Relaxed structures from a DFT study of La in place of Hf paired with a vacancy of O at the 180° domain wall on (010) in polar orthorhombic (Pca21) Hf0.5Zr0.5O2

They can include metastable forms and reference structures, such as a clean host or a free molecule. Learned potentials proposed many of the starting structures, and made any amorphous part.

The defect with the wall at one place (Hf27LaO111Zr28, charge +1), relaxed in r2SCAN+rVV10:
167
Lattice="5.0629 5.2509 0 -5.0629 5.2509 0 0.001 0.0001 35.2089" pbc="T T T"
O -1.258 1.367 0.246
O -3.805 6.499 0.249
O 1.258 6.5 0.248
O -1.258 6.619 0.245
Hf 0.035 2.799 1.169
Zr -2.498 5.068 1.175
Zr 2.565 5.067 1.175
Hf 0.035 8.05 1.17
O 1.917 3.262 2.118
O -0.606 4.555 2.146
O 1.916 8.513 2.118
O -0.606 9.806 2.146
O -0.593 1.93 2.9
O -3.137 5.888 2.925
O 1.926 5.888 2.925
O -0.593 7.181 2.9
Hf 0.052 0.168 3.863
Hf 0.052 5.419 3.863
Zr -2.48 7.696 3.855
Zr 2.583 7.695 3.855
O -1.213 3.861 4.819
O -3.759 3.998 4.817
O 1.304 3.998 4.817
O -1.213 9.112 4.819
O 1.311 1.375 5.247
O -1.205 6.484 5.245
O 3.857 6.484 5.245
O 1.311 6.626 5.247
Hf 0.049 2.792 6.176
Zr -2.482 5.072 6.181
Zr 2.581 5.072 6.181
Hf 0.049 8.043 6.176
O -3.143 3.268 7.14
O 1.92 3.267 7.139
O -0.598 4.55 7.164
O -0.599 9.801 7.165
O -0.6 1.933 7.918
O -3.141 5.883 7.947
O 1.922 5.883 7.947
O -0.6 7.184 7.918
Hf 0.038 0.174 8.87
Hf 0.038 5.425 8.869
Zr -2.495 7.691 8.862
Zr 2.568 7.691 8.862
O 1.263 3.877 9.816
O -1.252 3.989 9.818
O 3.81 3.989 9.82
O 1.262 9.128 9.817
O 1.291 1.37 10.27
O -1.224 6.496 10.271
O 3.838 6.495 10.272
O 1.291 6.622 10.269
Hf -0.008 2.798 11.168
Zr -2.536 5.069 11.169
Zr 2.523 5.069 11.171
Hf -0.008 8.048 11.166
O -1.885 3.267 12.146
O -1.883 8.522 12.15
O 0.633 4.55 12.171
O 0.643 9.793 12.179
O 0.607 1.932 12.921
O -1.916 5.887 12.944
O 3.147 5.893 12.945
O 0.605 7.183 12.922
Zr 2.474 7.702 13.849
Hf -0.049 0.169 13.855
Hf -0.052 5.417 13.862
Zr -2.58 7.697 13.852
O 1.222 3.855 14.846
O -1.299 4.006 14.852
O 3.772 4.015 14.852
O 1.21 9.105 14.879
O -1.323 1.39 15.259
O -3.871 6.462 15.271
O 1.193 6.473 15.268
O -1.317 6.644 15.26
Hf -0.052 2.775 16.175
Zr -2.578 5.069 16.199
Zr 2.493 5.088 16.178
Hf -0.052 8.039 16.189
O -1.868 3.289 17.207
O 3.183 3.311 17.184
O 0.672 4.505 17.207
O 0.694 9.731 17.337
O 0.599 1.896 17.912
O -1.881 5.932 17.906
O 0.613 7.173 17.923
O 3.142 5.938 17.958
Hf -0.053 5.389 18.821
Zr -2.649 7.717 18.829
Hf -0.109 0.167 18.932
Zr 2.43 7.715 18.89
O -1.348 4.033 19.813
O 1.163 3.811 19.892
O 3.714 3.981 19.864
O 1.149 6.445 20.225
O -1.357 6.629 20.21
O -1.361 1.422 20.296
O -3.891 6.414 20.298
O 1.15 9.119 20.26
Zr -2.438 5.135 21.18
Zr 2.409 5.092 21.236
Hf -0.164 7.881 21.214
Hf -0.102 2.826 21.267
O 0.545 4.653 22.195
O -1.91 3.416 22.266
O 3.389 3.518 22.345
O 0.774 2.008 22.83
O -1.873 6.017 22.917
O 2.957 6.048 22.895
O 0.595 7.431 22.991
La 5.006 5.273 23.823
Hf -0.038 5.437 24.014
Zr 2.512 7.729 24.039
Zr -2.561 7.73 24.052
O 1.179 3.88 24.9
O -1.296 4.06 24.939
O 3.679 3.937 25.082
O 1.277 9.017 25.094
O 1.226 6.457 25.321
O -1.263 6.621 25.339
O -1.307 1.405 25.36
O -3.768 6.568 25.4
Hf -0.023 2.781 26.347
Zr -2.571 5.09 26.383
Zr 2.479 5.088 26.392
Hf -0.044 8.02 26.401
O -1.844 3.296 27.323
O 0.657 4.533 27.328
O -1.862 8.541 27.377
O 0.648 9.792 27.356
O 0.656 1.91 28.049
O 0.696 7.133 28.039
O -1.837 5.924 28.068
O 3.212 5.922 28.07
Hf -0.024 0.166 29.065
Hf -0.017 5.408 29.066
Zr -2.559 7.703 29.074
Zr 2.525 7.712 29.053
O 1.226 3.854 30.008
O -1.285 4.015 30.009
O 3.777 4.018 30.019
O 1.231 9.099 30.005
O -1.282 1.387 30.421
O -3.83 6.477 30.426
O 1.237 6.481 30.416
O -1.276 6.628 30.421
Hf -0.029 2.793 31.391
Zr -2.559 5.071 31.397
Zr 2.503 5.078 31.396
Hf -0.025 8.044 31.385
O -1.895 3.265 32.328
O -1.898 8.514 32.327
O 0.623 4.555 32.353
O 0.626 9.803 32.354
O 0.637 1.927 33.102
O -1.885 5.889 33.13
O 3.181 5.89 33.129
O 0.64 7.177 33.099
Hf -0.005 0.173 34.081
Hf -0.006 5.425 34.08
Zr -2.536 7.695 34.074
Zr 2.527 7.694 34.076
O -1.229 3.874 35.002
O -3.776 3.992 35.005
O 1.286 3.993 35.005
O -1.229 9.126 35.002

The defect with the wall at one place (Hf27LaO111Zr28, charge +1), relaxed in r2SCAN+rVV10:
167
Lattice="5.0629 5.2509 0 -5.0629 5.2509 0 0.001 0.0001 35.2089" pbc="T T T"
O -1.231 1.371 0.219
O -3.778 6.495 0.221
O 1.284 6.496 0.22
O -1.231 6.623 0.218
Hf 0.068 2.799 1.117
Zr -2.463 5.069 1.12
Zr 2.596 5.069 1.118
Hf 0.068 8.049 1.115
O -3.119 3.271 2.099
O 1.945 3.267 2.095
O -0.573 4.55 2.12
O -0.582 9.794 2.128
O -0.546 1.932 2.87
O -3.086 5.892 2.893
O 1.977 5.887 2.893
O -0.544 7.183 2.871
Hf 0.11 0.169 3.804
Hf 0.113 5.417 3.81
Zr -2.413 7.702 3.798
Zr 2.64 7.697 3.801
O -1.161 3.855 4.794
O -3.71 4.014 4.801
O 1.361 4.005 4.8
O -1.148 9.105 4.827
O -1.131 1.211 5.22
O -1.132 6.474 5.217
O -3.679 6.64 5.208
O 1.378 6.643 5.209
Hf 0.114 2.775 6.123
Zr -2.43 5.088 6.126
Zr 2.64 5.069 6.148
Hf 0.113 8.038 6.137
O -3.119 3.31 7.132
O 1.932 3.288 7.154
O -0.607 4.506 7.154
O -0.63 9.732 7.284
O -0.535 1.897 7.861
O -3.078 5.936 7.907
O 1.945 5.93 7.855
O -0.549 7.173 7.873
Zr -2.351 2.465 8.778
Hf 0.116 5.388 8.771
Zr -2.367 7.713 8.838
Hf -4.892 5.417 8.881
O -1.1 3.81 9.841
O -3.652 3.98 9.813
O 1.411 4.032 9.76
O -1.11 1.162 10.246
O -1.086 6.444 10.173
O 1.419 6.627 10.158
O -3.64 6.671 10.244
O -1.087 9.119 10.207
Zr 2.501 5.133 11.128
Hf 0.164 2.824 11.217
Zr -2.346 5.09 11.184
Hf 0.227 7.88 11.162
O -0.481 4.652 12.143
O 1.974 3.413 12.214
O -3.324 3.513 12.293
O -0.711 2.004 12.779
O -2.895 6.045 12.843
O 1.936 6.014 12.866
O -0.531 7.431 12.94
La -4.945 5.269 13.772
Hf 0.101 5.433 13.963
Zr -2.45 7.725 13.987
Zr 2.623 7.726 14.001
O -1.116 3.876 14.848
O 1.358 4.056 14.887
O -3.617 3.933 15.03
O -1.215 9.013 15.044
O -1.233 1.312 15.348
O -1.163 6.454 15.268
O 1.325 6.618 15.288
O -3.694 6.652 15.308
Hf 0.086 2.777 16.295
Zr -2.417 5.085 16.341
Zr 2.633 5.086 16.331
Hf 0.106 8.016 16.349
O -3.138 3.286 17.326
O 1.906 3.292 17.271
O -0.594 4.53 17.276
O -0.586 9.789 17.304
O -0.594 1.906 17.998
O -3.15 5.918 18.019
O 1.9 5.92 18.017
O -0.634 7.129 17.987
Hf 0.085 0.162 19.014
Hf 0.079 5.404 19.014
Zr -2.463 7.708 19.002
Zr 2.621 7.699 19.023
O -1.165 3.851 19.956
O -3.716 4.015 19.968
O 1.347 4.012 19.958
O -1.17 9.096 19.953
O -1.171 1.223 20.374
O -1.176 6.478 20.364
O -3.72 6.635 20.369
O 1.336 6.625 20.369
Hf 0.09 2.79 21.339
Zr -2.442 5.075 21.345
Zr 2.62 5.069 21.345
Hf 0.086 8.041 21.333
O -3.105 3.261 22.276
O 1.955 3.263 22.277
O -0.563 4.552 22.302
O -0.566 9.8 22.303
O -0.58 7.175 23.048
O -0.577 1.925 23.051
O -3.121 5.888 23.078
O 1.945 5.888 23.078
Hf 0.066 0.171 24.029
Hf 0.067 5.423 24.029
Zr -2.466 7.692 24.025
Zr 2.597 7.692 24.023
O 1.29 3.873 24.951
O -1.225 3.991 24.953
O 3.837 3.99 24.954
O 1.29 9.124 24.951
O -1.198 1.246 25.406
O 1.318 1.366 25.404
O -1.198 6.498 25.406
O 1.317 6.617 25.403
Hf 0.025 2.798 26.327
Zr -2.505 5.066 26.332
Zr 2.557 5.066 26.333
Hf 0.025 8.049 26.327
O -1.857 3.261 27.276
O 0.665 4.554 27.304
O -1.857 8.512 27.276
O 0.666 9.805 27.304
O 0.652 1.93 28.058
O -1.866 5.888 28.083
O 3.196 5.888 28.083
O 0.653 7.181 28.058
Hf 0.008 0.168 29.02
Hf 0.008 5.419 29.02
Zr -2.523 7.695 29.013
Zr 2.54 7.695 29.013
O 1.273 3.861 29.978
O -1.244 3.998 29.975
O 3.819 3.998 29.975
O 1.272 9.112 29.978
O -1.251 1.375 30.405
O -3.798 6.484 30.403
O 1.265 6.484 30.403
O -1.252 6.626 30.405
Hf 0.01 2.792 31.333
Zr -2.521 5.072 31.339
Zr 2.542 5.072 31.339
Hf 0.01 8.043 31.333
O -1.86 3.268 32.298
O 0.658 4.551 32.322
O -1.86 8.519 32.298
O 0.659 9.801 32.323
O 0.661 1.933 33.076
O -1.862 5.883 33.105
O 3.201 5.884 33.105
O 0.661 7.184 33.076
Hf 0.023 0.174 34.027
Hf 0.022 5.425 34.026
Zr -2.507 7.691 34.02
Zr 2.556 7.691 34.02
O -1.202 3.877 34.974
O -3.749 3.989 34.978
O 1.313 3.989 34.976
O -1.202 9.128 34.975

The defect with the wall at one place (Hf27LaO111Zr28, charge +1), relaxed in r2SCAN+rVV10:
167
Lattice="5.0629 5.2509 0 -5.0629 5.2509 0 0.001 0.0001 35.2089" pbc="T T T"
O -1.274 1.371 0.233
O -3.822 6.499 0.236
O 1.241 6.499 0.236
O -1.274 6.622 0.233
Hf 0.02 2.8 1.144
Zr -2.513 5.07 1.149
Zr 2.55 5.07 1.149
Hf 0.02 8.051 1.145
O 1.899 3.266 2.106
O -0.623 4.554 2.135
O 1.9 8.517 2.107
O -0.622 9.805 2.135
O -0.604 1.934 2.889
O -3.148 5.888 2.913
O 1.915 5.888 2.913
O -0.604 7.186 2.888
Hf 0.041 0.171 3.838
Hf 0.042 5.422 3.837
Zr -2.491 7.697 3.829
Zr 2.573 7.697 3.83
O -1.227 3.863 4.81
O -3.773 4 4.807
O 1.289 4.001 4.806
O -1.228 9.115 4.807
O 1.304 1.378 5.236
O -1.213 6.485 5.232
O 3.85 6.486 5.234
O 1.304 6.63 5.237
Hf 0.039 2.794 6.153
Zr -2.492 5.076 6.156
Zr 2.569 5.075 6.158
Hf 0.036 8.044 6.151
O 1.91 3.271 7.13
O 1.9 8.529 7.137
O -0.612 4.55 7.155
O -0.612 9.802 7.151
O -0.611 1.939 7.908
O -3.148 5.885 7.936
O 1.917 5.887 7.938
O -0.607 7.189 7.906
Hf 0.033 0.178 8.84
Hf 0.031 5.427 8.847
Zr -2.5 7.691 8.842
Zr 2.556 7.698 8.84
O 1.259 3.879 9.799
O -1.26 3.987 9.809
O 3.81 3.995 9.808
O 1.248 9.137 9.828
O 1.284 1.366 10.263
O -1.227 6.496 10.258
O 3.834 6.495 10.256
O 1.285 6.629 10.262
Hf -0.022 2.785 11.139
Zr 2.523 5.077 11.14
Zr -2.543 5.064 11.159
Hf -0.017 8.053 11.153
O -1.884 3.266 12.144
O 3.169 3.286 12.123
O 0.657 4.533 12.145
O 0.677 9.756 12.27
O 0.58 1.917 12.903
O -1.902 5.91 12.898
O 3.126 5.918 12.943
O 0.594 7.197 12.915
Hf -0.043 5.393 13.788
Zr -2.637 7.709 13.796
Hf -0.096 0.17 13.899
Zr 2.443 7.704 13.854
O 1.176 3.819 14.847
O -1.334 4.019 14.766
O 3.727 3.97 14.819
O 1.165 6.45 15.194
O -1.338 6.62 15.179
O 1.159 9.128 15.208
O -1.345 1.408 15.268
O -3.874 6.419 15.269
Zr -2.423 5.127 16.14
Hf -0.088 2.824 16.224
Zr 2.419 5.087 16.196
Hf -0.149 7.884 16.17
O 0.541 4.656 17.148
O -1.906 3.404 17.22
O -1.672 8.759 17.299
O 0.771 2.013 17.799
O -1.881 6.006 17.883
O 2.949 6.036 17.865
O 0.594 7.434 17.953
La 5.012 5.272 18.784
Hf -0.034 5.433 18.973
Zr -2.557 7.727 19.012
Zr 2.515 7.725 18.998
O 1.183 3.879 19.859
O -1.291 4.056 19.897
O 3.683 3.934 20.041
O 1.282 9.015 20.055
O -1.303 1.402 20.32
O 1.229 6.456 20.28
O -1.259 6.618 20.298
O -3.764 6.566 20.36
Hf -0.02 2.778 21.306
Zr -2.566 5.087 21.341
Zr 2.483 5.086 21.351
Hf -0.041 8.017 21.36
O -1.839 3.294 22.283
O 0.661 4.529 22.289
O -1.858 8.54 22.338
O 0.654 9.788 22.317
O 0.658 1.906 23.007
O -1.835 5.923 23.025
O 3.215 5.92 23.028
O 0.698 7.128 22.996
Hf -0.024 0.162 24.024
Hf -0.018 5.404 24.025
Zr -2.561 7.702 24.032
Zr 2.523 7.711 24.012
O 1.224 3.848 24.974
O -1.287 4.018 24.975
O 3.775 4.021 24.985
O 1.229 9.092 24.97
O -1.282 1.393 25.376
O -3.831 6.468 25.382
O 1.237 6.473 25.372
O -1.276 6.633 25.376
Hf -0.023 8.039 26.348
Hf -0.027 2.787 26.354
Zr -2.558 5.074 26.36
Zr 2.505 5.08 26.36
O -1.868 3.279 27.312
O 0.651 4.535 27.338
O -1.871 8.529 27.311
O 0.654 9.783 27.339
O 0.655 1.906 28.044
O 0.658 7.156 28.042
O -1.865 5.908 28.07
O 3.201 5.91 28.07
Hf -0.023 0.162 29.044
Hf -0.024 5.414 29.043
Zr -2.555 7.702 29.036
Zr 2.507 7.701 29.037
O 1.231 3.853 29.996
O -1.286 4.008 29.994
O 3.777 4.008 29.994
O 1.231 9.103 29.997
O -1.287 1.379 30.412
O -3.833 6.481 30.411
O 1.229 6.481 30.41
O -1.286 6.631 30.412
Hf -0.031 2.793 31.361
Zr -2.562 5.073 31.368
Zr 2.501 5.073 31.368
Hf -0.032 8.044 31.362
O -1.901 3.266 32.314
O 0.617 4.553 32.339
O -1.902 8.517 32.314
O 0.617 9.804 32.34
O 0.624 1.93 33.09
O -1.899 5.888 33.118
O 3.164 5.888 33.118
O 0.624 7.181 33.09
Zr -2.55 7.694 34.048
Zr 2.513 7.694 34.048
Hf -0.02 0.175 34.055
Hf -0.02 5.425 34.055
O -1.246 3.878 34.99
O -3.793 3.991 34.992
O 1.27 3.991 34.992
O -1.246 9.129 34.99

The defect with the wall at one place (Hf27LaO111Zr28, charge +1), relaxed in r2SCAN+rVV10:
167
Lattice="5.0629 5.2509 0 -5.0629 5.2509 0 0.001 0.0001 35.2089" pbc="T T T"
O -1.282 1.366 0.232
O -3.829 6.494 0.234
O 1.234 6.494 0.234
O -1.282 6.616 0.232
Hf 0.012 2.793 1.141
Zr -2.52 5.064 1.145
Zr 2.543 5.064 1.145
Hf 0.012 8.044 1.142
O 1.889 3.259 2.106
O -0.634 4.543 2.135
O 1.889 8.51 2.106
O -0.634 9.795 2.134
O -0.612 1.924 2.885
O -3.157 5.879 2.909
O 1.906 5.879 2.909
O -0.612 7.176 2.885
Hf 0.034 0.159 3.834
Hf 0.035 5.41 3.834
Zr -2.498 7.687 3.824
Zr 2.566 7.686 3.824
O -1.235 3.845 4.814
O -3.782 3.991 4.81
O 1.28 3.992 4.809
O -1.236 9.098 4.811
O 1.296 1.371 5.229
O -1.221 6.464 5.226
O 3.842 6.465 5.228
O 1.297 6.624 5.231
Hf 0.023 8.026 6.15
Hf 0.026 2.774 6.154
Zr -2.504 5.063 6.153
Zr 2.557 5.065 6.157
O 1.87 3.27 7.144
O -0.657 4.511 7.182
O 1.857 8.529 7.159
O -0.656 9.765 7.178
O -0.635 1.897 7.888
O -3.181 5.883 7.911
O 1.881 5.884 7.917
O -0.637 7.15 7.882
Hf 0.043 0.143 8.842
Hf 0.031 5.4 8.848
Zr -2.494 7.679 8.828
Zr 2.562 7.683 8.836
O -1.245 3.828 9.841
O 1.275 3.982 9.823
O -1.232 9.084 9.834
O -3.772 3.995 9.871
O -1.219 6.452 10.239
O 3.856 6.454 10.245
O 1.309 1.365 10.251
O 1.307 6.632 10.264
Hf 0.03 2.76 11.147
Zr -2.503 5.075 11.189
Zr 2.575 5.052 11.157
Hf 0.02 8.034 11.18
O 1.854 3.257 12.145
O -0.641 4.497 12.161
O -0.645 9.778 12.208
O 1.809 8.552 12.289
O -0.628 1.882 12.938
O 1.918 5.864 12.92
O -0.666 7.131 12.871
O -3.183 5.836 12.985
Hf 0.059 5.404 13.791
Zr -2.539 7.705 13.842
Hf 0.037 0.136 13.931
Zr 2.635 7.652 13.85
O 1.218 3.901 14.821
O 3.761 3.921 14.796
O -1.311 3.981 14.761
O -1.186 6.472 15.201
O 1.304 6.694 15.191
O 1.337 1.423 15.291
O 3.875 6.456 15.339
O 1.088 9.349 15.409
Hf -0.017 2.842 16.215
Zr -2.36 5.125 16.186
Zr 2.451 5.098 16.198
Hf -0.125 7.902 16.186
O 0.512 4.718 17.101
O -1.878 3.365 17.206
O 3.351 3.5 17.278
O 0.746 2.063 17.848
O -1.91 5.996 17.936
O 2.881 6.005 17.919
O 0.565 7.464 17.988
La 5.022 5.291 18.771
Hf -0.01 5.457 18.981
Zr -2.549 7.743 19.032
Zr 2.529 7.74 19.004
O 1.202 3.91 19.861
O -1.269 4.068 19.897
O 3.704 3.947 20.037
O 1.299 9.042 20.048
O -1.289 1.416 20.324
O 1.24 6.484 20.301
O -1.242 6.628 20.312
O -3.753 6.587 20.372
Hf -0.01 2.797 21.309
Zr -2.551 5.103 21.339
Zr 2.499 5.103 21.351
Hf -0.022 8.037 21.36
O -1.833 3.307 22.282
O 0.671 4.547 22.289
O -1.851 8.553 22.334
O 0.663 9.806 22.317
O 0.66 1.924 23.013
O -1.833 5.933 23.032
O 3.22 5.934 23.032
O 0.698 7.148 23.005
Hf -0.017 0.175 24.025
Hf -0.012 5.418 24.025
Zr -2.553 7.715 24.03
Zr 2.53 7.724 24.013
O 1.231 3.86 24.974
O -1.28 4.028 24.976
O 3.782 4.032 24.985
O 1.236 9.105 24.971
O -1.277 1.402 25.378
O -3.825 6.481 25.383
O 1.243 6.485 25.374
O -1.271 6.644 25.378
Hf -0.019 8.049 26.348
Hf -0.021 2.798 26.353
Zr -2.553 5.083 26.358
Zr 2.51 5.089 26.357
O -1.866 3.287 27.312
O 0.654 4.544 27.338
O -1.868 8.537 27.311
O 0.657 9.792 27.339
O 0.655 1.914 28.045
O 0.657 7.163 28.043
O -1.864 5.915 28.071
O 3.201 5.916 28.07
Hf -0.023 0.167 29.042
Hf -0.024 5.42 29.042
Zr -2.555 7.707 29.033
Zr 2.507 7.706 29.035
O 1.23 3.857 29.996
O -1.286 4.011 29.993
O 3.777 4.011 29.993
O 1.23 9.107 29.997
O -1.289 1.382 30.412
O -3.835 6.484 30.411
O 1.228 6.485 30.41
O -1.288 6.634 30.412
Hf -0.033 2.795 31.359
Zr -2.564 5.074 31.364
Zr 2.499 5.074 31.365
Hf -0.033 8.046 31.36
O -1.905 3.267 32.313
O 0.615 4.554 32.338
O -1.905 8.518 32.313
O 0.615 9.805 32.339
O 0.618 1.93 33.089
O -1.904 5.887 33.116
O 3.159 5.887 33.117
O 0.618 7.18 33.089
Zr -2.556 7.691 34.044
Zr 2.507 7.691 34.044
Hf -0.026 0.171 34.052
Hf -0.025 5.422 34.052
O -1.252 3.873 34.988
O -3.8 3.987 34.991
O 1.263 3.986 34.991
O -1.252 9.124 34.987

The defect with the wall at one place (Hf27LaO111Zr28, charge +1), relaxed in r2SCAN+rVV10:
167
Lattice="5.0629 5.2509 0 -5.0629 5.2509 0 0.001 0.0001 35.2089" pbc="T T T"
O -1.227 1.371 0.23
O -3.775 6.5 0.233
O 1.288 6.5 0.233
O -1.227 6.622 0.23
Hf 0.068 2.801 1.141
Zr -2.465 5.071 1.145
Zr 2.598 5.071 1.145
Hf 0.068 8.052 1.141
O -3.117 3.268 2.106
O 1.946 3.268 2.105
O -0.577 4.552 2.134
O -0.576 9.803 2.134
O -0.554 1.933 2.883
O -3.098 5.89 2.908
O 1.965 5.89 2.908
O -0.554 7.184 2.883
Hf 0.096 0.17 3.834
Hf 0.096 5.42 3.833
Zr -2.436 7.698 3.824
Zr 2.627 7.698 3.824
O -1.172 3.858 4.811
O -3.719 4.005 4.811
O 1.344 4.005 4.808
O -1.172 9.109 4.812
O -1.157 1.226 5.227
O -1.157 6.478 5.225
O -3.704 6.637 5.228
O 1.359 6.638 5.227
Hf 0.09 2.789 6.152
Zr -2.439 5.079 6.157
Zr 2.62 5.078 6.155
Hf 0.09 8.039 6.151
O -3.137 3.293 7.157
O 1.928 3.289 7.153
O -0.588 4.53 7.176
O -0.598 9.774 7.184
O -0.572 1.915 7.884
O -3.111 5.908 7.908
O 1.952 5.903 7.908
O -0.569 7.166 7.884
Hf 0.107 0.166 8.838
Hf 0.11 5.413 8.845
Zr -2.416 7.706 8.832
Zr 2.638 7.701 8.835
O -1.163 3.849 9.836
O -3.712 4.021 9.843
O 1.358 4.012 9.842
O -1.151 9.1 9.868
O -1.132 6.469 10.249
O -3.679 6.645 10.24
O 1.378 6.648 10.241
O -1.131 1.207 10.254
Hf 0.111 2.773 11.163
Zr -2.433 5.09 11.165
Zr 2.638 5.069 11.186
Hf 0.11 8.037 11.175
O -3.125 3.31 12.171
O 1.928 3.285 12.189
O -0.613 4.505 12.191
O -0.637 9.731 12.322
O -0.545 1.895 12.902
O -3.091 5.934 12.946
O 1.933 5.93 12.892
O -0.562 7.172 12.906
Zr -2.366 2.462 13.815
Hf 0.103 5.39 13.807
Hf 0.156 0.163 13.923
Zr -2.381 7.71 13.875
O -3.666 3.973 14.847
O 1.396 4.025 14.785
O -1.116 3.813 14.872
O -1.101 6.45 15.21
O 1.402 6.624 15.198
O -1.096 9.123 15.239
O 3.938 6.415 15.294
O -3.654 6.659 15.289
Hf 0.15 2.825 16.248
Zr -2.353 5.086 16.215
Zr 2.481 5.123 16.162
Hf 0.213 7.881 16.201
O 1.977 3.393 17.218
O -0.468 4.664 17.153
O -3.332 3.516 17.324
O -0.71 2.029 17.833
O -2.861 6.034 17.898
O 1.925 5.994 17.907
O -0.528 7.441 17.996
La -4.94 5.278 18.797
Hf 0.036 5.443 18.997
Zr -2.479 7.741 19.018
Zr 2.584 7.688 19.036
O 1.23 3.901 19.867
O -1.249 4.03 19.875
O 3.753 3.941 20.006
O 1.348 9.002 20.076
O -1.21 6.516 20.334
O 1.277 6.547 20.321
O -3.727 6.628 20.348
O -1.268 1.335 20.379
Hf 0.015 2.789 21.306
Zr -2.512 5.074 21.349
Zr 2.542 5.087 21.348
Hf 0 8.017 21.363
O -1.812 3.297 22.284
O 0.679 4.551 22.278
O -1.845 8.531 22.308
O 0.667 9.805 22.303
O 0.68 1.918 23.011
O -1.821 5.916 23.046
O 0.707 7.154 23.023
O 3.222 5.91 23.056
Hf 0.011 0.168 24.024
Hf 0.019 5.409 24.026
Zr -2.523 7.704 24.031
Zr 2.558 7.71 24.022
O 1.264 3.855 24.97
O -1.247 4.017 24.975
O 3.815 4.017 24.978
O 1.269 9.103 24.969
O -1.241 1.392 25.384
O -3.79 6.478 25.38
O 1.277 6.479 25.379
O -1.237 6.635 25.381
Hf 0.016 8.042 26.347
Hf 0.015 2.793 26.354
Zr -2.518 5.079 26.358
Zr 2.547 5.081 26.358
O -1.83 3.284 27.311
O -4.372 4.539 27.336
O 0.691 4.54 27.336
O -1.832 8.532 27.308
O 0.694 1.911 28.045
O 0.694 7.162 28.044
O -1.826 5.91 28.071
O 3.238 5.911 28.07
Hf 0.019 0.166 29.042
Hf 0.018 5.418 29.042
Zr -2.513 7.704 29.035
Zr 2.549 7.703 29.036
O 1.274 3.856 29.994
O -1.243 4.01 29.992
O 3.82 4.01 29.992
O 1.274 9.107 29.995
O -1.244 1.381 30.411
O -3.791 6.484 30.41
O 1.272 6.484 30.41
O -1.244 6.633 30.412
Hf 0.013 2.795 31.359
Zr -2.519 5.075 31.366
Zr 2.544 5.075 31.366
Hf 0.012 8.046 31.36
O -1.857 3.269 32.312
O 0.662 4.555 32.337
O -1.857 8.52 32.312
O 0.662 9.806 32.337
O 0.669 1.932 33.087
O -1.854 5.889 33.116
O 3.209 5.889 33.116
O 0.669 7.183 33.087
Zr -2.504 7.695 34.045
Zr 2.559 7.695 34.045
Hf 0.027 0.176 34.052
Hf 0.027 5.427 34.052
O -1.199 3.879 34.987
O -3.746 3.993 34.989
O 1.317 3.993 34.989
O -1.199 9.13 34.987
